Relaxed surfaces of Na14Cd3Sb4O20 (P-1)

Miller indices refer to the conventional cell with roughly a = 11.4 Å, b = 8.6 Å, c = 5.9 Å, alpha = 103.3°, beta = 103.4°, gamma = 108.5°. A slab's termination, or an adsorbate's site, needn't be the most stable one. Unless it was free, the lattice is the bulk crystal's, which may come from another functional.

A (11-1) slab (9 Cd, 42 Na, 60 O and 12 Sb atoms), relaxed in r2SCAN with the first 41 atoms held:
123
Lattice="9.2333 0 0 -2.5344 11.2765 0 0 0 28.4475" pbc="T T F"
Na -1.297 6.655 12.254
O 0.695 2.298 12.762
O 2.553 9.034 12.879
O -1.508 8.859 13.087
Sb 0.477 9.028 13.119
Na 0.676 0.001 13.175
Na 5.322 0.129 13.237
Na 2.959 2.175 13.227
Na 0.489 4.533 13.233
O 5.167 6.569 13.231
Na 2.873 6.79 13.232
O 0.58 7.012 13.233
Na 5.258 9.047 13.231
O 0.469 10.983 13.172
Na 7.605 2.303 13.289
O 5.278 2.598 13.292
Sb 5.27 4.553 13.346
O 7.255 4.721 13.377
O 3.194 4.546 13.585
O 7.586 0.006 13.702
Na 7.044 6.926 14.21
O 0.586 9.008 15.115
Na 3.096 8.946 15.244
O 5.102 4.619 15.417
Na 3.153 0.14 15.513
Cd 0.625 6.691 15.507
Sb 7.742 0.017 15.645
O 2.967 2.541 15.607
O 1.002 4.499 15.562
O 5.35 9.277 15.645
O 0.542 0.068 15.746
O 7.811 2.026 15.702
Cd 0.772 2.284 15.654
Na 5.389 2.284 15.654
Sb 3.035 4.55 15.664
O 2.893 6.567 15.663
Na 7.625 4.428 15.795
Cd -1.615 9.153 15.801
O 3.141 11.225 15.891
Na 5.147 6.898 16.065
O 7.657 6.836 16.193
Na 5.098 4.471 6.871
O 2.819 4.203 8.008
O 5.273 6.639 7.963
O 2.796 0.516 8.135
O -0.097 6.717 8.08
Na 4.903 9.096 8.117
Na 0.471 0.039 8.173
O 7.437 0.082 8.179
Na 0.399 4.513 8.153
Na 0.291 9.059 8.174
Na 5.151 0.043 8.332
Na 7.248 2.292 8.305
O 7.149 4.726 8.275
Na 2.851 6.764 8.307
Sb 7.213 6.767 8.35
O 7.207 8.711 8.298
Sb 2.86 2.357 8.637
O 4.815 2.445 8.622
O 0.792 2.371 8.794
O 2.51 8.979 8.844
Na 4.87 4.63 9.176
Na 0.6 6.69 10.331
O 7.178 6.691 10.312
Cd 4.968 11.275 10.313
O 2.668 2.377 10.631
Cd 7.392 4.409 10.613
Na -1.941 9.211 10.628
O 0.541 0.307 10.742
O 7.751 2.264 10.744
Na 2.897 0.001 10.792
Sb 0.529 2.286 10.824
O 0.429 4.322 10.823
O 2.825 7.001 10.787
Sb 2.702 9.046 10.775
O 2.715 11.025 10.844
O 4.719 9.067 10.924
Na 5.228 2.124 10.954
Cd 5.04 6.884 10.982
O 0.618 8.942 11.073
Na 2.707 4.652 11.194
O 5.14 4.575 11.338
Na 1.203 8.995 17.115
O 3.187 4.57 17.656
O 7.586 0.024 17.751
Na 3.192 2.195 17.921
Na 5.472 4.369 17.921
Sb 5.533 0.019 18.017
O 5.5 1.986 18.042
Na 7.807 2.35 18.038
Na 0.823 4.589 18.022
Na 2.903 6.87 18.004
Na 5.343 9.097 18.02
O 1.004 11.123 18.006
O -1.609 8.811 18.115
Na -1.6 11.237 18.061
O 7.73 4.883 18.155
Sb -1.456 6.827 18.164
O 3.086 9.282 18.171
O 0.891 2.26 18.261
O 5.61 6.816 18.298
O 0.504 6.986 18.287
Na 0.285 9.15 19.127
O 5.658 0.051 20.052
Cd 3.208 4.464 20.149
Sb 0.899 2.261 20.176
Sb 5.397 6.786 20.235
O 7.445 6.872 20.247
O 3.413 6.731 20.271
Na 7.929 0.002 20.424
Na 5.807 2.336 20.366
O 1.03 0.292 20.473
O 2.91 2.277 20.475
O 8.23 2.278 20.528
O 1.023 4.241 20.461
Na 7.877 4.541 20.491
Cd 3.047 9.073 20.508
Cd 3.378 0.123 20.603
O 5.42 4.872 20.573
Na 0.968 6.714 20.667
O 5.321 8.635 20.806
Na -1.574 9.188 21.133
O 0.961 9.263 21.143

A (01-1) slab (6 Cd, 28 Na, 40 O and 8 Sb atoms), relaxed in r2SCAN with the first 34 atoms held:
82
Lattice="9.2333 0 0 4.2023 10.2325 0 0 0 25.4186" pbc="T T F"
O 6.793 1.844 10.791
O 2.732 1.591 10.891
O 4.311 6.986 10.937
Sb 4.717 1.725 10.999
O 9.444 6.812 11.008
Na 6.253 9.589 10.965
Na 9.498 1.688 11.108
Sb 11.478 6.808 11.121
Na 6.834 6.638 11.179
O 4.709 3.422 11.972
Cd 9.067 8.768 11.997
Na 2.381 3.68 12.115
O 11.335 8.585 12.076
Na 7.027 3.763 12.23
O 9.292 3.435 12.581
Na 4.356 8.686 12.586
O 4.826 0.762 12.749
O 6.866 8.571 12.67
Na 7.336 0.647 12.833
O 11.634 5.898 12.838
Na 4.665 5.57 13.189
O 0.357 0.749 13.343
Na 9.311 5.653 13.304
Cd 2.625 0.565 13.422
O 6.983 5.912 13.447
Na 4.858 2.695 14.239
Sb 9.448 2.525 14.297
Na 11.428 7.645 14.311
O 2.248 2.522 14.411
Sb 6.976 7.609 14.419
O 7.381 2.348 14.482
O 8.96 7.742 14.527
Na 9.642 9.976 14.453
O 4.9 7.489 14.628
Na 4.401 1.884 7.098
O 2.189 1.615 7.354
Na 11.367 6.447 7.533
Cd 9.399 1.445 7.613
O 7.166 1.708 7.647
O 9.119 6.396 7.643
Na 6.864 6.38 7.707
O 4.466 6.759 7.732
Na 2.741 0.008 8.723
Na 9.067 8.108 9.016
Sb 6.999 2.898 9.146
Na 2.256 3.042 9.122
O 4.958 2.697 9.157
Sb 4.488 7.967 9.174
O 8.957 2.953 9.306
Cd 9.289 5.185 9.34
O 11.682 7.868 9.362
O 6.435 8.043 9.352
O 4.4 9.899 9.434
O 6.843 4.749 9.57
Na 11.292 10.017 9.716
Na 4.535 4.855 9.891
O 2.266 5.138 10.045
O 8.996 10.173 10.096
O 6.898 9.393 15.322
O 9.426 4.196 15.374
Na 7.158 4.479 15.527
Na 4.603 9.549 15.703
O 4.849 4.584 15.849
O 11.494 9.667 15.985
O 5.257 1.291 16.067
O 9.244 1.465 16.056
Cd 2.403 4.148 16.078
O 2.735 6.38 16.112
Sb 7.204 1.367 16.245
Na 9.436 6.291 16.296
Sb 4.693 6.435 16.273
O 6.735 6.636 16.261
Na 2.625 1.225 16.402
Na 8.951 9.325 16.695
O 7.227 2.574 17.687
Na 4.828 2.953 17.712
O 2.573 2.937 17.775
O 4.526 7.625 17.772
Cd 11.526 7.888 17.806
Na 9.559 2.887 17.885
O 9.504 7.718 18.065
Na 7.291 7.449 18.321

A (11-1) slab (9 Cd, 42 Na, 60 O and 12 Sb atoms), relaxed in r2SCAN with the first 56 atoms held:
123
Lattice="9.2333 0 0 -2.5344 11.2765 0 0 0 29.2369" pbc="T T F"
O 7.431 0.034 12.138
O 0.056 6.771 12.254
O 5.229 6.596 12.462
Sb 7.213 6.764 12.494
O 7.205 8.719 12.547
Na 7.225 2.27 12.608
O 2.67 4.305 12.607
Na 0.377 4.527 12.608
O 7.316 4.748 12.609
Na 2.761 6.784 12.607
Na 4.878 9.014 12.551
Na 0.291 9.142 12.613
Na -2.072 11.188 12.602
Na 5.109 0.039 12.665
O 2.781 0.335 12.668
Sb 2.773 2.29 12.721
O 4.758 2.458 12.753
O 0.697 2.283 12.961
O 2.555 9.019 13.078
Na 4.547 4.663 13.585
O 7.323 6.744 14.491
Na 0.6 6.683 14.62
O 2.606 2.355 14.793
O 7.739 2.236 14.938
Cd 7.362 4.427 14.883
Na -1.878 9.153 14.889
Na 2.892 0.02 15.03
Cd 7.509 0.02 15.03
O 0.47 0.278 14.982
Sb 0.539 2.287 15.04
O 0.396 4.303 15.039
O 2.854 7.014 15.021
Sb 2.711 9.031 15.021
O 4.744 9.081 15.122
O 2.78 11.039 15.078
Na 5.128 2.165 15.171
Cd 5.122 6.89 15.177
O 0.644 8.962 15.267
Na 2.65 4.634 15.44
O 5.16 4.573 15.569
Na -1.297 6.655 16.475
O 0.695 2.298 16.983
O 2.553 9.034 17.099
O -1.508 8.859 17.307
Sb 0.477 9.028 17.339
Na 0.676 0.001 17.395
Na 2.959 2.175 17.447
O 0.469 10.983 17.392
Na 5.322 0.129 17.458
Na 7.605 2.303 17.509
O 5.278 2.598 17.513
Na 0.489 4.533 17.453
O 5.167 6.569 17.451
Na 2.873 6.79 17.452
O 0.58 7.012 17.453
Na 5.258 9.047 17.452
O 0.234 1.917 7.524
Na 2.522 2.301 7.478
O 6.732 4.56 7.542
Na 7.159 2.292 7.649
O 7.013 9.501 7.576
O 2.85 4.507 7.668
O 4.764 6.565 7.735
Na 7.125 6.801 7.665
Na 4.69 0.331 7.835
O 4.81 2.561 7.758
Na 0.334 4.478 7.753
Sb 4.812 4.575 7.839
Na 4.914 8.908 7.839
Na 2.458 6.659 7.897
Sb 0.368 0.083 8.045
O 2.335 0.08 8.032
Na -0.058 9.075 7.957
O 7.474 0.007 8.171
O 0.171 6.839 8.222
O 4.815 4.54 9.773
Na 7.332 4.42 9.877
O 0.139 0.066 10.017
Cd 4.84 2.191 10.098
O 0.336 4.783 10.125
Na 4.863 6.888 10.13
O 4.672 9.285 10.142
O 2.694 11.227 10.069
Sb 7.252 0.036 10.209
O 7.142 2.036 10.166
Sb 0.236 6.786 10.19
Cd 2.563 4.524 10.289
O 2.27 6.829 10.293
O 0.315 8.805 10.252
Na 7.108 9.042 10.291
O 7.411 6.743 10.39
Na 0.138 11.26 10.355
Na 0.307 2.379 10.477
Cd 2.502 9.043 10.646
O 2.666 2.296 10.676
Na 5.424 4.386 11.71
O 7.283 4.635 17.462
O 7.625 -0.001 17.636
Sb 5.303 4.558 17.568
O 3.188 4.545 17.799
O 0.582 9.049 19.412
Cd -1.851 8.902 19.517
O 5.127 4.58 19.583
Na 2.9 8.944 19.575
Sb 5.1 11.247 19.569
Na 3.261 0.114 19.654
O 2.897 2.415 19.695
O 0.968 4.441 19.696
Cd 0.59 6.657 19.659
Na 5.31 6.87 19.741
Cd 0.732 2.195 19.794
O 5.168 9.258 19.768
O 7.79 1.922 19.9
Na 5.355 2.277 19.947
Sb 2.999 4.429 19.879
Na 7.574 4.666 19.905
O -2.14 11.175 19.859
O 3.198 11.246 19.921
O 2.868 6.525 19.975
O -1.386 7.05 20.585
Na -0.17 8.581 21.642
O 3.252 4.314 21.75
Na 3.35 6.347 22.184

A (100) slab (6 Cd, 28 Na, 40 O and 8 Sb atoms), relaxed in r2SCAN with the first 45 atoms held:
82
Lattice="5.9012 0 0 -1.9949 8.3663 0 0 0 35.0526" pbc="T T F"
O 1.594 4.248 12.265
Na 0.629 2.025 12.518
Cd 2.582 6.208 12.518
O 3.57 8.169 12.772
Na 3.468 0.774 13.447
Na -0.368 4.937 13.537
O 4.665 2.774 13.803
O 0.181 7.244 13.755
Na 2.513 3.613 14.401
O 3.454 6.055 14.564
Sb -1.484 7.849 14.567
O 1.209 1.438 14.734
O 4.771 0.424 15.444
Sb -0.446 2.396 15.551
Na 1.337 6.477 15.582
O 0.484 4.152 15.69
O 3.777 3.058 16.415
O -0.772 7.359 16.395
Na 2.633 0.822 16.525
Cd 4.09 5.342 16.573
Na 1.924 3.247 17.336
O 0.189 1.985 17.426
Na 3.211 8.233 17.626
O 2.327 6.115 17.827
Na 0.592 4.854 17.917
Cd 4.328 2.759 18.68
Na -0.117 7.278 18.728
O 4.64 5.042 18.838
O 3.288 0.741 18.858
O 2.032 3.949 19.562
Na 1.179 1.624 19.671
Sb 2.962 5.705 19.701
O 3.646 7.677 19.809
O 1.307 6.663 20.519
Sb 4.001 0.251 20.685
O 4.963 2.046 20.688
Na 0.003 4.488 20.852
O 2.335 0.857 21.498
O 3.752 5.327 21.45
Na 2.884 3.164 21.716
Na -0.952 7.327 21.806
O 2.852 8.298 22.481
Cd -0.066 1.892 22.735
Na 1.887 6.076 22.735
O 0.922 3.853 22.988
Na 1.393 4.035 7.342
Na 5.301 0.312 7.566
O 0.713 2.037 7.72
O 3.283 0.854 8.478
Na 4.572 2.952 8.557
O -0.068 5.071 8.649
Cd 0.532 7.163 8.62
Sb 1.628 1.638 9.397
O 2.343 3.647 9.449
O -1.302 8.19 9.419
Na 3.747 5.815 9.553
O 0.039 2.63 10.375
O 1.671 6.35 10.425
Sb 0.727 4.554 10.489
Na 4.593 0.383 10.589
O 2.483 1.291 11.126
O -0.929 5.178 11.303
Na 3.695 3.248 11.602
Na -0.412 7.501 11.563
Na 2.936 0.606 23.717
Na 4.723 4.846 23.732
O 3.452 2.907 23.904
O 0.055 6.821 24.095
Na 3.83 7.672 24.718
O 0.847 1.735 24.784
Sb 1.803 3.54 24.78
O 2.508 5.452 24.883
Na 4.724 2.371 25.709
O 0.164 4.47 25.698
O 1.838 8.229 25.829
Sb 0.868 6.412 25.852
O 2.607 2.979 26.539
Cd 2.012 0.936 26.586
O -0.768 7.283 26.738
Na 3.721 4.997 26.923
O 1.767 6.067 27.521
Na 3.131 7.745 27.7

A (010) slab (6 Cd, 28 Na, 40 O and 8 Sb atoms), relaxed in r2SCAN with the first 33 atoms held:
82
Lattice="5.9012 0 0 2.6483 11.0906 0 0 0 29.5784" pbc="T T F"
Na 5.282 3.014 11.715
Na 6.34 8.516 12.055
O 5.936 0.833 12.548
O 7.313 6.281 12.453
Sb 2.202 4.523 12.785
Sb 3.396 10.05 12.808
O 2.838 2.637 13.137
O 4.242 8.272 13.212
Na 5.161 6.057 13.459
Na 3.827 0.428 13.677
O 6.425 3.986 13.732
O 7.632 9.537 13.681
Cd 1.075 1.783 14.337
Na 4.572 3.211 14.264
Na 2.28 7.368 14.342
O 3.133 5.079 14.457
O 4.359 10.746 14.462
Cd 5.231 8.801 15.117
O 4.68 1.433 15.777
O 6.102 6.856 15.772
Cd 6.738 4.729 15.897
Na 8.181 10.234 15.892
Na 3.24 3.3 15.97
O 1.387 2.525 16.502
Na 3.986 6.084 16.556
O 2.829 8.065 16.552
Na 2.651 0.455 16.775
O 6.219 9.33 17.021
O 4.975 3.875 17.097
Sb 5.611 1.988 17.448
Sb 7.065 7.552 17.426
O 1.877 5.678 17.686
O 0.499 0.23 17.781
Cd 6.716 5.211 7.657
Na 8.017 10.76 7.675
O 2.106 3.454 8.103
Na 4.077 6.993 8.229
O 3.344 9.075 8.187
Cd 2.681 1.39 8.384
O 4.821 4.834 8.792
O 6.018 10.489 8.753
Na 5.966 2.745 9.085
O 2.224 6 9.2
Na 7.296 8.374 9.155
O 0.855 0.559 9.321
Sb 3.117 4.274 9.688
Sb 4.332 9.783 9.695
O 3.88 2.456 9.975
O 5.208 8.044 10.027
Na 6.069 5.872 10.549
Na 4.665 0.208 10.635
O 1.492 3.836 10.901
O 2.714 9.391 10.964
Na 1.956 1.593 11.323
Na 3.281 7.191 11.312
O 3.839 4.92 11.508
O 5.022 10.484 11.523
Na 4.085 9.046 18.21
Na 2.547 3.467 18.51
O 3.982 1.62 18.604
O 5.441 7.099 18.654
Na 5.872 4.893 18.942
Na 7.147 10.445 18.969
O 7.736 8.2 19.246
O 6.338 2.669 19.275
Na 3.09 6.23 19.643
Na 1.676 0.651 19.83
O 3.911 4.028 20.201
O 5.212 9.506 20.192
Sb 4.736 2.182 20.539
Sb 6.107 7.799 20.529
O 5.51 0.414 20.824
O 6.936 5.959 20.89
Na 3.115 9.343 21.115
O 3.087 1.606 21.342
Na 1.846 3.418 21.377
O 4.433 7.06 21.452
Cd 5.102 5.067 21.788
O 7.088 8.525 22.031
Na 6.339 10.647 22.024
O 5.644 3.075 22.07
Na 2.427 6.828 22.534
